Relaxed structures from a DFT study of a neutral P atom on Si's site in H-covered 4H-SiC(11-20)

They can include metastable forms and reference structures, such as a clean host or a free molecule. Learned potentials proposed many of the starting structures, and made any amorphous part.

A slab (C64H32PSi63, net moment 1 μB), relaxed in r2SCAN+rVV10 with the first 32 atoms held:
160
Lattice="10.6518 0 0 0 10.0684 0 0 0 25" pbc="T T F"
H 2.848 2.021 6
H 8.174 2.021 6
H 1.073 4.538 6
H 6.399 4.538 6
H 4.253 7.055 6
H 9.579 7.055 6
H 0.702 9.572 6
H 6.028 9.572 6
H 0.509 2.25 6.335
H 5.835 2.25 6.335
H 4.06 4.767 6.335
H 9.386 4.767 6.335
H 1.266 7.284 6.335
H 6.592 7.284 6.335
H 3.041 9.801 6.335
H 8.367 9.801 6.335
Si 0 0 7.217
Si 5.326 0 7.217
C 0 1.89 7.217
C 5.326 1.89 7.217
Si 3.551 2.517 7.217
Si 8.877 2.517 7.217
C 3.551 4.407 7.217
C 8.877 4.407 7.217
Si 1.775 5.034 7.217
Si 7.101 5.034 7.217
C 1.775 6.924 7.217
C 7.101 6.924 7.217
Si 3.551 7.551 7.217
Si 8.877 7.551 7.217
C 3.551 9.441 7.217
C 8.877 9.441 7.217
Si 2.654 0.005 8.739
Si 7.98 0.004 8.739
C 2.662 1.895 8.743
C 7.988 1.895 8.743
Si 0.892 2.521 8.74
Si 6.218 2.521 8.739
C 0.892 4.402 8.744
C 6.218 4.401 8.743
Si 4.448 5.038 8.74
Si 9.773 5.038 8.739
C 4.439 6.929 8.742
C 9.765 6.929 8.743
Si 0.883 7.555 8.739
Si 6.209 7.555 8.738
C 0.883 9.436 8.745
C 6.209 9.436 8.744
Si 5.322 0.002 10.277
Si 10.647 0.002 10.278
C 0.001 1.894 10.277
C 5.326 1.894 10.275
Si 3.552 2.52 10.278
Si 8.879 2.519 10.279
C 3.555 4.405 10.275
C 8.881 4.406 10.277
Si 1.781 5.032 10.279
Si 7.104 5.035 10.276
C 1.775 6.927 10.276
C 7.101 6.928 10.274
Si 3.548 7.552 10.276
Si 8.874 7.552 10.277
C 3.546 9.44 10.276
C 8.873 9.439 10.276
Si 2.66 0.004 11.813
Si 7.987 0.001 11.814
C 2.663 1.897 11.817
C 7.989 1.894 11.816
Si 0.889 2.519 11.814
Si 6.214 2.519 11.814
C 0.892 4.404 11.817
C 6.215 4.405 11.809
Si 4.44 5.034 11.814
Si 9.77 5.034 11.816
C 4.438 6.928 11.811
C 9.764 6.928 11.814
Si 6.213 7.549 11.811
Si 0.887 7.551 11.812
C 0.886 9.438 11.815
C 6.212 9.437 11.814
Si 5.323 0 13.347
C 5.322 1.89 13.35
Si 7.106 5.022 13.344
Si 8.875 7.548 13.35
Si 3.548 7.553 13.34
Si 10.651 0.001 13.351
C 0.001 1.894 13.357
Si 3.553 2.522 13.352
Si 8.875 2.517 13.353
C 3.558 4.409 13.362
C 8.884 4.403 13.353
Si 1.78 5.035 13.354
C 1.774 6.928 13.353
C 7.101 6.921 13.35
C 3.547 9.439 13.351
C 8.875 9.436 13.354
Si 2.659 -0.001 14.886
Si 7.988 0.001 14.889
C 2.663 1.894 14.892
C 7.991 1.89 14.894
Si 0.887 2.519 14.896
Si 6.218 2.514 14.875
C 0.892 4.405 14.894
C 6.225 4.391 14.877
Si 4.47 5.049 14.904
Si 9.764 5.035 14.89
C 4.435 6.935 14.88
C 9.763 6.928 14.891
Si 0.885 7.549 14.886
Si 6.212 7.551 14.882
C 0.885 9.438 14.893
C 6.212 9.437 14.887
Si 10.644 0.004 16.427
C 5.315 1.883 16.422
C 10.645 1.893 16.437
Si 3.541 2.501 16.43
Si 8.874 2.526 16.426
C 3.546 4.392 16.431
C 8.867 4.406 16.435
Si 1.761 5.026 16.437
Si 7.086 5.048 16.405
C 1.775 6.917 16.431
C 7.108 6.927 16.423
Si 3.535 7.554 16.397
Si 8.878 7.558 16.424
C 3.547 9.43 16.436
C 8.875 9.439 16.434
Si 5.317 10.062 16.418
P 4.525 5.079 17.755
C 7.954 1.891 17.937
Si 6.194 2.496 17.948
C 6.164 4.375 17.923
C 4.468 6.866 17.9
C 9.78 6.921 17.939
Si 6.226 7.551 17.939
C 0.91 9.418 17.931
C 6.228 9.409 17.929
Si 2.655 0.005 17.964
Si 7.977 0.013 17.952
C 2.644 1.88 17.952
Si 0.889 2.523 17.958
C 0.854 4.387 17.95
Si 9.754 5.048 17.96
Si 0.881 7.557 17.952
H 8.461 2.256 18.838
H 3.948 7.14 18.832
H 9.274 7.298 18.835
H 0.395 9.764 18.837
H 5.715 9.755 18.836
H 3.152 2.251 18.852
H 1.366 4.738 18.858
H 6.591 4.72 18.875
H 3.875 4.668 18.989
H 5.493 2.045 19.186
H 0.199 2.051 19.198
H 9.05 4.591 19.195
H 1.578 7.09 19.189
H 6.88 7.071 19.194
H 3.347 9.593 19.196
H 8.66 9.625 19.198

A slab (C64H32PSi63, net moment 1 μB), relaxed in r2SCAN+rVV10 with the first 32 atoms held:
160
Lattice="10.6518 0 0 0 10.0684 0 0 0 25" pbc="T T F"
H 2.848 2.021 6
H 8.174 2.021 6
H 1.073 4.538 6
H 6.399 4.538 6
H 4.253 7.055 6
H 9.579 7.055 6
H 0.702 9.572 6
H 6.028 9.572 6
H 0.509 2.25 6.335
H 5.835 2.25 6.335
H 4.06 4.767 6.335
H 9.386 4.767 6.335
H 1.266 7.284 6.335
H 6.592 7.284 6.335
H 3.041 9.801 6.335
H 8.367 9.801 6.335
Si 0 0 7.217
Si 5.326 0 7.217
C 0 1.89 7.217
C 5.326 1.89 7.217
Si 3.551 2.517 7.217
Si 8.877 2.517 7.217
C 3.551 4.407 7.217
C 8.877 4.407 7.217
Si 1.775 5.034 7.217
Si 7.101 5.034 7.217
C 1.775 6.924 7.217
C 7.101 6.924 7.217
Si 3.551 7.551 7.217
Si 8.877 7.551 7.217
C 3.551 9.441 7.217
C 8.877 9.441 7.217
Si 2.654 0.004 8.74
Si 7.979 0.004 8.739
C 2.662 1.895 8.743
C 7.988 1.894 8.741
Si 0.892 2.521 8.739
Si 6.218 2.522 8.74
C 0.892 4.402 8.744
C 6.217 4.402 8.742
Si 4.447 5.038 8.739
Si 9.774 5.038 8.739
C 4.439 6.929 8.743
C 9.765 6.929 8.742
Si 0.883 7.555 8.739
Si 6.209 7.555 8.739
C 0.883 9.436 8.745
C 6.209 9.436 8.745
Si 5.321 0.003 10.279
Si 10.647 0.002 10.278
C 0.001 1.894 10.276
C 5.327 1.894 10.276
Si 3.554 2.519 10.278
Si 8.878 2.52 10.276
C 3.554 4.406 10.275
C 8.88 4.406 10.273
Si 1.779 5.035 10.278
Si 7.105 5.032 10.275
C 1.774 6.928 10.276
C 7.099 6.927 10.276
Si 3.548 7.553 10.278
Si 8.873 7.552 10.277
C 3.547 9.439 10.277
C 8.872 9.439 10.276
Si 2.661 0.002 11.814
Si 7.987 0.002 11.813
C 2.666 1.894 11.816
C 7.99 1.895 11.81
Si 0.891 2.519 11.814
Si 6.214 2.518 11.815
C 0.888 4.405 11.812
C 6.215 4.404 11.81
Si 4.441 5.035 11.816
Si 9.765 5.035 11.81
C 4.437 6.929 11.817
C 9.763 6.927 11.813
Si 0.886 7.55 11.813
Si 6.212 7.553 11.814
C 0.886 9.438 11.815
C 6.211 9.44 11.817
Si 8.88 2.517 13.342
Si 1.774 5.029 13.349
Si 7.094 5.042 13.343
Si 8.876 7.552 13.348
Si 5.324 0.007 13.353
Si 10.649 0.001 13.35
C 0.004 1.894 13.352
C 5.331 1.898 13.362
Si 3.555 2.519 13.354
C 3.547 4.403 13.351
C 8.875 4.407 13.351
C 1.772 6.926 13.354
C 7.1 6.933 13.353
Si 3.548 7.551 13.352
C 3.548 9.439 13.357
C 8.875 9.435 13.351
Si 7.986 0.002 14.882
C 2.667 1.892 14.897
C 7.998 1.885 14.869
Si 0.884 2.519 14.889
Si 6.246 2.547 14.899
C 0.887 4.404 14.889
C 6.204 4.42 14.872
Si 4.439 5.039 14.875
Si 9.767 5.043 14.888
C 4.431 6.931 14.895
C 9.76 6.935 14.891
Si 6.21 7.545 14.893
Si 0.883 7.552 14.889
C 0.881 9.44 14.893
C 6.208 9.439 14.896
Si 2.658 10.067 14.892
Si 10.638 0.008 16.425
C 5.319 1.89 16.429
C 10.632 1.895 16.431
Si 3.533 2.526 16.43
Si 8.853 2.551 16.395
C 3.545 4.402 16.426
C 8.89 4.418 16.427
Si 1.769 5.037 16.425
Si 7.114 4.996 16.405
C 1.771 6.924 16.432
C 7.099 6.908 16.434
Si 3.539 7.549 16.427
Si 8.864 7.552 16.427
C 3.543 9.433 16.438
C 8.865 9.442 16.434
Si 5.312 10.051 16.43
P 6.281 2.579 17.758
C 2.636 1.889 17.944
C 7.929 1.896 17.913
Si 0.875 2.525 17.95
C 0.859 4.386 17.935
C 6.172 4.357 17.93
Si 9.77 5.055 17.949
C 4.457 6.903 17.939
C 9.777 6.926 17.939
Si 6.209 7.542 17.949
C 0.905 9.423 17.93
C 6.225 9.414 17.94
Si 2.649 0.014 17.958
Si 7.965 0.003 17.95
Si 4.41 5.035 17.957
Si 0.877 7.561 17.951
H 3.137 2.263 18.845
H 8.358 2.282 18.845
H 1.375 4.728 18.841
H 3.955 7.271 18.842
H 9.272 7.295 18.84
H 0.392 9.769 18.837
H 5.708 9.755 18.848
H 6.665 4.632 18.872
H 5.635 2.109 18.967
H 0.178 2.055 19.187
H 3.729 4.56 19.194
H 9.072 4.589 19.189
H 1.569 7.095 19.192
H 6.894 7.073 19.192
H 3.336 9.619 19.2
H 8.67 9.654 19.197

A slab (C64H32PSi63, net moment 1 μB), relaxed in r2SCAN+rVV10 with the first 32 atoms held:
160
Lattice="10.6518 0 0 0 10.0684 0 0 0 25" pbc="T T F"
H 2.848 2.021 6
H 8.174 2.021 6
H 1.073 4.538 6
H 6.399 4.538 6
H 4.253 7.055 6
H 9.579 7.055 6
H 0.702 9.572 6
H 6.028 9.572 6
H 0.509 2.25 6.335
H 5.835 2.25 6.335
H 4.06 4.767 6.335
H 9.386 4.767 6.335
H 1.266 7.284 6.335
H 6.592 7.284 6.335
H 3.041 9.801 6.335
H 8.367 9.801 6.335
Si 0 0 7.217
Si 5.326 0 7.217
C 0 1.89 7.217
C 5.326 1.89 7.217
Si 3.551 2.517 7.217
Si 8.877 2.517 7.217
C 3.551 4.407 7.217
C 8.877 4.407 7.217
Si 1.775 5.034 7.217
Si 7.101 5.034 7.217
C 1.775 6.924 7.217
C 7.101 6.924 7.217
Si 3.551 7.551 7.217
Si 8.877 7.551 7.217
C 3.551 9.441 7.217
C 8.877 9.441 7.217
Si 2.653 0.005 8.738
Si 7.979 0.005 8.738
C 2.662 1.895 8.743
C 7.987 1.895 8.743
Si 0.891 2.523 8.739
Si 6.219 2.522 8.738
C 0.892 4.402 8.745
C 6.218 4.403 8.745
Si 4.447 5.038 8.738
Si 9.774 5.036 8.739
C 4.44 6.929 8.742
C 9.765 6.928 8.743
Si 0.883 7.555 8.738
Si 6.209 7.555 8.738
C 0.883 9.436 8.745
C 6.209 9.435 8.744
Si 5.322 0.003 10.276
Si 10.647 0.004 10.277
C 0 1.895 10.276
C 5.326 1.894 10.274
Si 3.553 2.521 10.279
Si 8.879 2.521 10.278
C 3.553 4.406 10.272
C 8.882 4.405 10.275
Si 1.779 5.035 10.279
Si 7.109 5.035 10.28
C 1.775 6.927 10.274
C 7.101 6.928 10.275
Si 3.549 7.552 10.276
Si 8.874 7.553 10.276
C 3.547 9.439 10.275
C 8.872 9.44 10.276
Si 2.659 0.003 11.809
Si 7.987 0.005 11.812
C 2.659 1.893 11.812
C 7.989 1.897 11.817
Si 0.888 2.518 11.811
Si 6.211 2.52 11.811
C 0.889 4.406 11.825
C 6.218 4.405 11.814
Si 4.444 5.026 11.806
Si 9.762 5.037 11.812
C 4.439 6.925 11.813
C 9.764 6.929 11.814
Si 0.886 7.553 11.805
Si 6.214 7.551 11.81
C 0.885 9.438 11.813
C 6.211 9.438 11.814
Si 5.325 0.003 13.347
Si 10.65 -0.001 13.347
Si 3.551 2.517 13.34
C 3.554 4.399 13.344
Si 7.102 5.037 13.347
C 1.777 6.931 13.346
Si 8.875 7.55 13.347
Si 3.552 7.555 13.344
C 0.001 1.895 13.351
C 5.323 1.893 13.351
Si 8.879 2.523 13.358
C 8.879 4.407 13.352
Si 1.798 5.047 13.351
C 7.101 6.929 13.352
C 3.548 9.44 13.35
C 8.875 9.439 13.354
Si 2.657 0 14.882
Si 7.983 0.005 14.886
C 2.652 1.894 14.886
C 7.98 1.895 14.889
Si 0.868 2.508 14.891
Si 6.207 2.519 14.882
C 0.91 4.417 14.913
C 6.204 4.408 14.892
Si 4.423 5.045 14.867
Si 9.748 5.017 14.893
C 4.44 6.93 14.884
C 9.761 6.919 14.89
Si 0.877 7.546 14.865
Si 6.216 7.554 14.884
C 0.884 9.429 14.894
C 6.209 9.44 14.887
P 1.816 5.051 16.335
Si 5.314 0.003 16.416
C 5.309 1.897 16.421
C 10.642 1.883 16.435
Si 3.542 2.512 16.42
Si 8.875 2.525 16.412
C 3.503 4.416 16.424
C 8.864 4.404 16.435
Si 7.097 5.041 16.426
C 1.782 6.873 16.417
C 7.101 6.928 16.429
Si 3.562 7.553 16.413
Si 8.868 7.558 16.418
C 3.54 9.43 16.426
C 8.871 9.438 16.43
Si 10.641 10.064 16.426
C 0.919 4.427 17.801
Si 7.975 0.021 17.949
C 2.638 1.883 17.932
C 7.956 1.892 17.926
Si 0.902 2.542 17.916
Si 6.2 2.525 17.944
C 6.162 4.387 17.919
Si 9.784 5.053 17.917
C 4.45 6.919 17.933
C 9.781 6.917 17.928
Si 6.206 7.561 17.946
C 0.918 9.401 17.921
C 6.23 9.424 17.923
Si 2.655 0.009 17.95
Si 4.418 5.048 17.963
Si 0.88 7.539 17.954
H 1.46 4.79 18.686
H 3.145 2.254 18.83
H 8.462 2.266 18.824
H 6.662 4.741 18.832
H 3.939 7.302 18.824
H 9.274 7.277 18.831
H 0.399 9.733 18.832
H 5.716 9.772 18.829
H 5.512 2.056 19.184
H 0.201 2.212 19.191
H 9.231 4.53 19.197
H 3.71 4.601 19.199
H 1.576 7.059 19.185
H 6.892 7.094 19.19
H 3.344 9.623 19.193
H 8.662 9.625 19.192

A slab (C64H32PSi63, net moment 1 μB), relaxed in r2SCAN+rVV10 with the first 32 atoms held:
160
Lattice="10.6518 0 0 0 10.0684 0 0 0 25" pbc="T T F"
H 2.848 2.021 6
H 8.174 2.021 6
H 1.073 4.538 6
H 6.399 4.538 6
H 4.253 7.055 6
H 9.579 7.055 6
H 0.702 9.572 6
H 6.028 9.572 6
H 0.509 2.25 6.335
H 5.835 2.25 6.335
H 4.06 4.767 6.335
H 9.386 4.767 6.335
H 1.266 7.284 6.335
H 6.592 7.284 6.335
H 3.041 9.801 6.335
H 8.367 9.801 6.335
Si 0 0 7.217
Si 5.326 0 7.217
C 0 1.89 7.217
C 5.326 1.89 7.217
Si 3.551 2.517 7.217
Si 8.877 2.517 7.217
C 3.551 4.407 7.217
C 8.877 4.407 7.217
Si 1.775 5.034 7.217
Si 7.101 5.034 7.217
C 1.775 6.924 7.217
C 7.101 6.924 7.217
Si 3.551 7.551 7.217
Si 8.877 7.551 7.217
C 3.551 9.441 7.217
C 8.877 9.441 7.217
Si 2.653 0.005 8.739
Si 7.98 0.005 8.739
C 2.662 1.895 8.745
C 7.988 1.895 8.743
Si 0.893 2.522 8.739
Si 6.217 2.522 8.738
C 0.892 4.402 8.744
C 6.218 4.402 8.743
Si 4.448 5.036 8.738
Si 9.773 5.038 8.739
C 4.439 6.929 8.743
C 9.765 6.929 8.743
Si 0.883 7.555 8.739
Si 6.209 7.555 8.738
C 0.884 9.436 8.745
C 6.209 9.436 8.744
Si 5.322 0.002 10.277
Si 10.648 0.002 10.277
C 0.003 1.893 10.277
C 5.327 1.894 10.274
Si 3.553 2.519 10.282
Si 8.881 2.52 10.279
C 3.555 4.405 10.272
C 8.879 4.406 10.274
Si 1.781 5.035 10.28
Si 7.105 5.035 10.276
C 1.774 6.928 10.276
C 7.101 6.927 10.274
Si 3.548 7.554 10.277
Si 8.874 7.552 10.277
C 3.546 9.441 10.277
C 8.873 9.439 10.276
Si 2.661 0.005 11.814
Si 7.987 0.002 11.812
C 2.666 1.897 11.829
C 7.992 1.894 11.815
Si 0.89 2.52 11.814
Si 6.217 2.518 11.807
C 0.886 4.404 11.813
C 6.214 4.406 11.814
Si 4.435 5.04 11.807
Si 9.765 5.03 11.812
C 4.439 6.932 11.813
C 9.763 6.927 11.815
Si 0.886 7.551 11.811
Si 6.214 7.551 11.81
C 0.885 9.439 11.815
C 6.213 9.435 11.812
Si 10.65 0 13.349
C 5.331 1.885 13.337
C 3.542 4.414 13.337
Si 1.774 5.038 13.342
Si 5.326 10.067 13.344
C 0.004 1.893 13.358
Si 3.578 2.542 13.364
Si 8.871 2.519 13.354
C 8.878 4.404 13.353
Si 7.107 5.039 13.351
C 1.772 6.929 13.353
C 7.1 6.931 13.352
Si 3.551 7.542 13.353
Si 8.874 7.552 13.35
C 3.548 9.438 13.355
C 8.873 9.44 13.355
Si 7.982 0.007 14.888
C 2.671 1.903 14.912
C 7.968 1.899 14.894
Si 0.871 2.525 14.892
Si 6.176 2.542 14.869
C 0.886 4.407 14.891
C 6.228 4.414 14.887
Si 4.446 4.984 14.872
Si 9.755 5.037 14.89
C 4.436 6.904 14.891
C 9.76 6.93 14.892
Si 0.883 7.548 14.885
Si 6.208 7.543 14.889
C 0.884 9.438 14.89
C 6.207 9.439 14.89
Si 2.659 10.055 14.887
P 3.594 2.56 16.315
Si 10.64 0.005 16.42
C 5.273 1.899 16.427
C 10.636 1.894 16.428
Si 8.863 2.529 16.423
C 3.54 4.364 16.437
C 8.873 4.406 16.437
Si 1.766 5.035 16.43
Si 7.107 5.04 16.418
C 1.781 6.919 16.425
C 7.102 6.927 16.434
Si 3.548 7.54 16.412
Si 8.87 7.558 16.425
C 3.551 9.424 16.419
C 8.872 9.44 16.431
Si 5.311 10.056 16.42
C 2.693 1.927 17.799
Si 2.668 0.035 17.917
Si 7.973 0.012 17.949
C 7.941 1.884 17.924
Si 0.911 2.537 17.913
C 0.856 4.39 17.934
C 6.178 4.385 17.925
C 4.446 6.906 17.928
C 9.788 6.927 17.935
Si 0.891 7.564 17.946
C 0.925 9.435 17.921
C 6.228 9.417 17.927
Si 6.193 2.529 17.956
Si 4.432 5.036 17.969
Si 9.761 5.05 17.958
Si 6.202 7.551 17.951
H 3.224 2.313 18.678
H 8.433 2.265 18.828
H 1.373 4.729 18.841
H 6.692 4.727 18.835
H 3.927 7.275 18.821
H 9.282 7.299 18.834
H 0.413 9.774 18.831
H 5.716 9.769 18.832
H 0.344 2.015 19.191
H 5.494 2.062 19.192
H 3.758 4.561 19.213
H 9.07 4.601 19.203
H 1.582 7.101 19.188
H 6.885 7.086 19.196
H 8.66 9.626 19.195
H 3.354 9.719 19.184

A slab (C64H32PSi63, net moment 1 μB), relaxed in r2SCAN+rVV10 with the first 32 atoms held:
160
Lattice="10.6518 0 0 0 10.0684 0 0 0 25" pbc="T T F"
H 2.848 2.021 6
H 8.174 2.021 6
H 1.073 4.538 6
H 6.399 4.538 6
H 4.253 7.055 6
H 9.579 7.055 6
H 0.702 9.572 6
H 6.028 9.572 6
H 0.509 2.25 6.335
H 5.835 2.25 6.335
H 4.06 4.767 6.335
H 9.386 4.767 6.335
H 1.266 7.284 6.335
H 6.592 7.284 6.335
H 3.041 9.801 6.335
H 8.367 9.801 6.335
Si 0 0 7.217
Si 5.326 0 7.217
C 0 1.89 7.217
C 5.326 1.89 7.217
Si 3.551 2.517 7.217
Si 8.877 2.517 7.217
C 3.551 4.407 7.217
C 8.877 4.407 7.217
Si 1.775 5.034 7.217
Si 7.101 5.034 7.217
C 1.775 6.924 7.217
C 7.101 6.924 7.217
Si 3.551 7.551 7.217
Si 8.877 7.551 7.217
C 3.551 9.441 7.217
C 8.877 9.441 7.217
Si 2.652 0.006 8.738
Si 7.979 0.005 8.737
C 2.662 1.896 8.744
C 7.987 1.894 8.741
Si 0.892 2.523 8.739
Si 6.219 2.522 8.737
C 0.893 4.403 8.744
C 6.218 4.403 8.745
Si 4.447 5.039 8.741
Si 9.776 5.035 8.738
C 4.439 6.929 8.743
C 9.765 6.928 8.743
Si 0.882 7.555 8.738
Si 6.209 7.555 8.737
C 0.883 9.436 8.744
C 6.209 9.435 8.744
Si 5.32 0.003 10.274
Si 10.647 0.004 10.276
C 0 1.895 10.274
C 5.325 1.892 10.271
Si 3.554 2.522 10.283
Si 8.879 2.52 10.275
C 3.55 4.406 10.282
C 8.885 4.404 10.275
Si 1.777 5.036 10.277
Si 7.112 5.036 10.279
C 1.773 6.928 10.276
C 7.1 6.928 10.275
Si 3.545 7.552 10.274
Si 8.873 7.553 10.276
C 3.545 9.44 10.276
C 8.872 9.44 10.275
Si 2.657 0 11.812
Si 7.985 0.004 11.809
C 2.659 1.898 11.817
C 7.985 1.895 11.811
Si 0.884 2.518 11.811
Si 6.206 2.518 11.807
C 0.896 4.406 11.821
C 6.217 4.403 11.808
Si 4.453 5.025 11.803
Si 9.759 5.036 11.816
C 4.437 6.921 11.813
C 9.762 6.929 11.815
Si 0.882 7.553 11.807
Si 6.212 7.552 11.807
C 0.883 9.439 11.813
C 6.209 9.437 11.811
Si 10.644 0.004 13.345
C 5.324 1.885 13.349
C 10.644 1.893 13.345
Si 3.559 2.507 13.343
Si 7.096 5.041 13.328
C 7.097 6.927 13.35
Si 3.537 7.542 13.334
Si 8.875 7.552 13.348
Si 5.323 10.062 13.345
Si 8.871 2.522 13.351
C 3.575 4.42 13.393
C 8.86 4.404 13.354
Si 1.769 5.047 13.368
C 1.769 6.93 13.351
C 3.55 9.426 13.355
C 8.869 9.44 13.351
Si 7.978 0.002 14.884
C 2.655 1.893 14.879
C 7.971 1.901 14.885
Si 0.869 2.519 14.881
Si 6.197 2.506 14.878
C 0.877 4.402 14.881
C 6.145 4.426 14.881
P 4.4 5.04 14.878
Si 9.752 5.023 14.882
C 4.432 6.869 14.888
C 9.758 6.924 14.888
Si 6.224 7.542 14.885
Si 0.878 7.556 14.884
C 0.878 9.441 14.885
C 6.2 9.425 14.885
Si 2.653 10.066 14.881
Si 10.637 0.006 16.419
C 5.317 1.886 16.418
C 10.639 1.892 16.424
Si 3.557 2.512 16.404
Si 8.873 2.527 16.411
C 3.57 4.418 16.366
C 8.854 4.406 16.421
Si 1.771 5.048 16.388
Si 7.094 5.046 16.432
C 1.769 6.929 16.425
C 7.097 6.927 16.43
Si 3.529 7.55 16.43
Si 8.869 7.558 16.42
C 3.548 9.428 16.417
C 8.867 9.44 16.425
Si 5.316 10.065 16.417
Si 2.652 0.02 17.939
Si 7.978 0.018 17.948
C 2.641 1.899 17.914
C 7.961 1.889 17.925
Si 0.886 2.532 17.935
Si 6.207 2.52 17.942
C 0.867 4.394 17.901
C 6.179 4.384 17.925
Si 4.443 5.044 17.931
Si 9.761 5.049 17.938
C 4.45 6.915 17.93
C 9.776 6.922 17.93
Si 0.875 7.562 17.949
Si 6.202 7.562 17.949
C 0.908 9.425 17.922
C 6.231 9.422 17.924
H 3.148 2.258 18.817
H 8.468 2.263 18.822
H 1.367 4.747 18.813
H 6.69 4.731 18.833
H 3.939 7.275 18.831
H 9.265 7.288 18.829
H 0.398 9.777 18.829
H 5.716 9.772 18.829
H 3.683 4.563 19.118
H 0.208 2.074 19.185
H 5.513 2.054 19.18
H 9.096 4.574 19.186
H 1.567 7.091 19.187
H 6.888 7.088 19.188
H 3.343 9.637 19.182
H 8.663 9.622 19.19

A slab (C64H32PSi63, net moment 1 μB), relaxed in r2SCAN+rVV10 with the first 32 atoms held:
160
Lattice="10.6518 0 0 0 10.0684 0 0 0 25" pbc="T T F"
H 2.848 2.021 6
H 8.174 2.021 6
H 1.073 4.538 6
H 6.399 4.538 6
H 4.253 7.055 6
H 9.579 7.055 6
H 0.702 9.572 6
H 6.028 9.572 6
H 0.509 2.25 6.335
H 5.835 2.25 6.335
H 4.06 4.767 6.335
H 9.386 4.767 6.335
H 1.266 7.284 6.335
H 6.592 7.284 6.335
H 3.041 9.801 6.335
H 8.367 9.801 6.335
Si 0 0 7.217
Si 5.326 0 7.217
C 0 1.89 7.217
C 5.326 1.89 7.217
Si 3.551 2.517 7.217
Si 8.877 2.517 7.217
C 3.551 4.407 7.217
C 8.877 4.407 7.217
Si 1.775 5.034 7.217
Si 7.101 5.034 7.217
C 1.775 6.924 7.217
C 7.101 6.924 7.217
Si 3.551 7.551 7.217
Si 8.877 7.551 7.217
C 3.551 9.441 7.217
C 8.877 9.441 7.217
Si 2.653 0.006 8.738
Si 7.979 0.005 8.738
C 2.664 1.896 8.745
C 7.988 1.894 8.742
Si 0.893 2.524 8.738
Si 6.22 2.522 8.74
C 0.892 4.402 8.742
C 6.218 4.403 8.745
Si 4.447 5.039 8.738
Si 9.775 5.035 8.737
C 4.44 6.929 8.742
C 9.765 6.928 8.742
Si 0.883 7.555 8.738
Si 6.209 7.555 8.738
C 0.883 9.436 8.744
C 6.209 9.436 8.745
Si 5.32 0 10.276
Si 10.648 0.003 10.276
C 0.003 1.894 10.276
C 5.326 1.89 10.284
Si 3.554 2.524 10.284
Si 8.882 2.522 10.272
C 3.552 4.407 10.272
C 8.882 4.406 10.272
Si 1.778 5.034 10.275
Si 7.11 5.038 10.279
C 1.774 6.928 10.274
C 7.101 6.93 10.275
Si 3.547 7.551 10.275
Si 8.874 7.554 10.277
C 3.546 9.438 10.275
C 8.873 9.441 10.275
Si 2.66 0 11.81
Si 7.987 0.004 11.808
C 2.667 1.891 11.82
C 7.988 1.898 11.812
Si 0.885 2.519 11.812
Si 6.218 2.533 11.804
C 0.888 4.406 11.814
C 6.214 4.407 11.809
Si 4.438 5.024 11.808
Si 9.761 5.039 11.808
C 4.438 6.924 11.812
C 9.764 6.931 11.814
Si 6.211 7.547 11.811
Si 0.888 7.552 11.81
C 0.885 9.438 11.813
C 6.21 9.441 11.816
Si 10.649 0 13.346
Si 3.542 2.534 13.348
Si 8.877 2.536 13.343
C 3.549 4.407 13.35
C 8.876 4.408 13.349
Si 7.113 5.028 13.326
C 1.776 6.932 13.35
Si 3.552 7.548 13.346
Si 8.876 7.547 13.349
C 5.353 1.914 13.398
C 10.64 1.89 13.351
Si 1.775 5.04 13.353
C 7.097 6.917 13.356
C 3.552 9.442 13.352
C 8.87 9.442 13.352
Si 5.327 10.057 13.352
Si 2.655 0.006 14.882
C 2.652 1.9 14.882
C 7.923 1.916 14.883
Si 0.866 2.526 14.881
P 6.211 2.512 14.873
C 6.212 4.342 14.884
C 0.887 4.408 14.884
Si 4.412 5.029 14.885
Si 9.764 5.022 14.885
C 4.444 6.919 14.887
C 9.764 6.924 14.887
Si 6.212 7.542 14.882
Si 0.887 7.551 14.884
C 0.882 9.439 14.885
C 6.21 9.43 14.883
Si 7.976 10.059 14.882
Si 10.642 0.002 16.417
C 5.346 1.914 16.354
C 10.632 1.888 16.42
Si 3.542 2.539 16.405
Si 8.878 2.542 16.418
C 3.546 4.406 16.43
C 8.872 4.41 16.432
Si 1.778 5.042 16.411
Si 7.113 5.031 16.436
C 1.778 6.93 16.425
C 7.099 6.916 16.417
Si 3.545 7.555 16.418
Si 8.871 7.553 16.415
C 3.551 9.444 16.421
C 8.868 9.442 16.421
Si 5.319 10.061 16.403
Si 2.656 0.016 17.944
Si 7.978 0.019 17.945
C 2.651 1.888 17.915
C 7.96 1.891 17.922
Si 0.888 2.526 17.934
Si 6.214 2.532 17.922
C 0.858 4.388 17.919
C 6.181 4.387 17.927
C 4.454 6.92 17.93
C 9.779 6.926 17.929
Si 0.882 7.562 17.945
Si 6.204 7.559 17.937
C 0.911 9.424 17.921
C 6.232 9.428 17.912
Si 4.434 5.045 17.953
Si 9.764 5.053 17.954
H 3.137 2.266 18.821
H 8.463 2.268 18.822
H 1.375 4.73 18.826
H 6.696 4.722 18.837
H 3.947 7.293 18.828
H 9.273 7.299 18.827
H 0.4 9.774 18.828
H 5.713 9.763 18.819
H 5.469 2.01 19.102
H 0.217 2.053 19.183
H 3.746 4.591 19.197
H 9.079 4.588 19.196
H 1.568 7.093 19.187
H 6.901 7.106 19.178
H 3.343 9.624 19.187
H 8.662 9.624 19.187
